Relaxed structures: I41/amd Sn(100) on P63/mmc AuSn(10-10)

4 cells of Sn(100) on 3 of AuSn(10-10), with [010] along [0001]; the film is strained by +2.1% and −4.3% in the plane and +1.7% along its normal. The learned potential PET-MAD placed the film on the substrate, for up to three pairs of terminations. DFT then relaxed up to 6 Å on each side of the interface, with the rest of the substrate held and the rest of the film rigid, and the same atoms of each slab alone.

The interface (Au24Sn56), relaxed in r2SCAN+rVV10:
80
Lattice="0 5.5855 0 -13.0029 0 0 0 0 38.4" pbc="T T F"
Sn -12.984 1.395 6.911
Sn -8.649 1.395 6.911
Sn -4.315 1.395 6.911
Au -10.816 2.8 8.054
Au -6.482 2.8 8.054
Au -2.148 2.8 8.054
Au -10.818 5.575 8.062
Au -6.484 5.575 8.062
Au -2.15 5.575 8.062
Sn -12.985 4.188 9.168
Sn -8.65 4.188 9.168
Sn -4.316 4.188 9.168
Sn -10.835 1.397 10.55
Sn -6.501 1.397 10.55
Sn -2.167 1.397 10.55
Au -8.669 0 11.709
Au -4.334 0 11.709
Au 0 0 11.709
Au -8.669 2.793 11.709
Au -4.334 2.793 11.709
Au 0 2.793 11.709
Sn -10.836 4.189 12.96
Sn -6.501 4.189 12.96
Sn -2.167 4.189 12.96
Sn -8.669 1.396 14.211
Sn -4.334 1.396 14.211
Sn 0 1.396 14.211
Au -10.835 2.779 15.421
Au -6.538 0.02 15.456
Au -2.132 0.021 15.453
Au -6.457 2.809 15.461
Au -2.205 2.81 15.462
Au -10.834 5.572 15.486
Sn -8.663 4.101 16.659
Sn -0.002 4.109 16.66
Sn -4.333 4.342 16.674
Sn -10.829 1.447 17.932
Sn -6.49 1.44 17.948
Sn -2.169 1.438 17.946
Au -8.621 0.035 18.988
Au -0.038 0.037 19.001
Au -4.33 2.82 19.008
Au -4.326 0.076 19.321
Au -12.94 2.769 19.292
Au -8.72 2.768 19.304
Sn -6.51 4.188 20.223
Sn -2.146 4.183 20.23
Sn -10.83 4.362 20.156
Sn -12.515 2.786 22.391
Sn -9.109 2.802 22.391
Sn -4.289 5.523 22.404
Sn -7.644 0.085 22.609
Sn -0.921 0.059 22.601
Sn -5.842 2.596 22.642
Sn -2.756 2.577 22.648
Sn -10.778 0.246 22.67
Sn -4.215 0.021 25.515
Sn -12.462 2.781 25.489
Sn -9.243 2.77 25.49
Sn -7.428 5.579 25.543
Sn -0.989 5.565 25.546
Sn -6.017 2.822 25.555
Sn -2.715 2.838 25.559
Sn -10.707 5.532 25.567
Sn -10.957 0.001 28.535
Sn -7.707 0.001 28.535
Sn -4.456 0.001 28.535
Sn -1.205 0.001 28.535
Sn -12.265 2.793 28.535
Sn -9.014 2.793 28.535
Sn -5.763 2.793 28.535
Sn -2.513 2.793 28.535
Sn -10.688 0.005 31.503
Sn -7.438 0.005 31.503
Sn -4.187 0.005 31.503
Sn -0.936 0.005 31.503
Sn -12.532 2.797 31.505
Sn -9.281 2.797 31.505
Sn -6.031 2.797 31.505
Sn -2.78 2.797 31.505

The strained slab of I41/amd Sn(100) alone (Sn32), relaxed in r2SCAN+rVV10:
32
Lattice="0 5.5855 0 -13.0029 0 0 0 0 22.4" pbc="T T F"
Sn -12.513 2.784 6.753
Sn -9.262 2.785 6.754
Sn -6.011 2.785 6.753
Sn -2.761 2.784 6.754
Sn -10.688 5.577 6.752
Sn -7.437 5.577 6.753
Sn -4.186 5.577 6.753
Sn -0.936 5.577 6.753
Sn -12.423 2.786 9.694
Sn -9.172 2.786 9.694
Sn -5.921 2.786 9.693
Sn -2.671 2.786 9.694
Sn -10.777 5.578 9.693
Sn -7.526 5.578 9.693
Sn -4.276 5.578 9.693
Sn -1.025 5.577 9.693
Sn -12.253 2.786 12.685
Sn -9.003 2.786 12.685
Sn -5.752 2.786 12.685
Sn -2.501 2.786 12.685
Sn -10.946 5.579 12.685
Sn -7.695 5.579 12.685
Sn -4.444 5.579 12.685
Sn -1.193 5.579 12.685
Sn -12.521 2.79 15.655
Sn -9.27 2.79 15.655
Sn -6.019 2.79 15.655
Sn -2.768 2.79 15.655
Sn -10.677 5.583 15.653
Sn -7.426 5.583 15.653
Sn -4.175 5.583 15.653
Sn -0.925 5.583 15.653
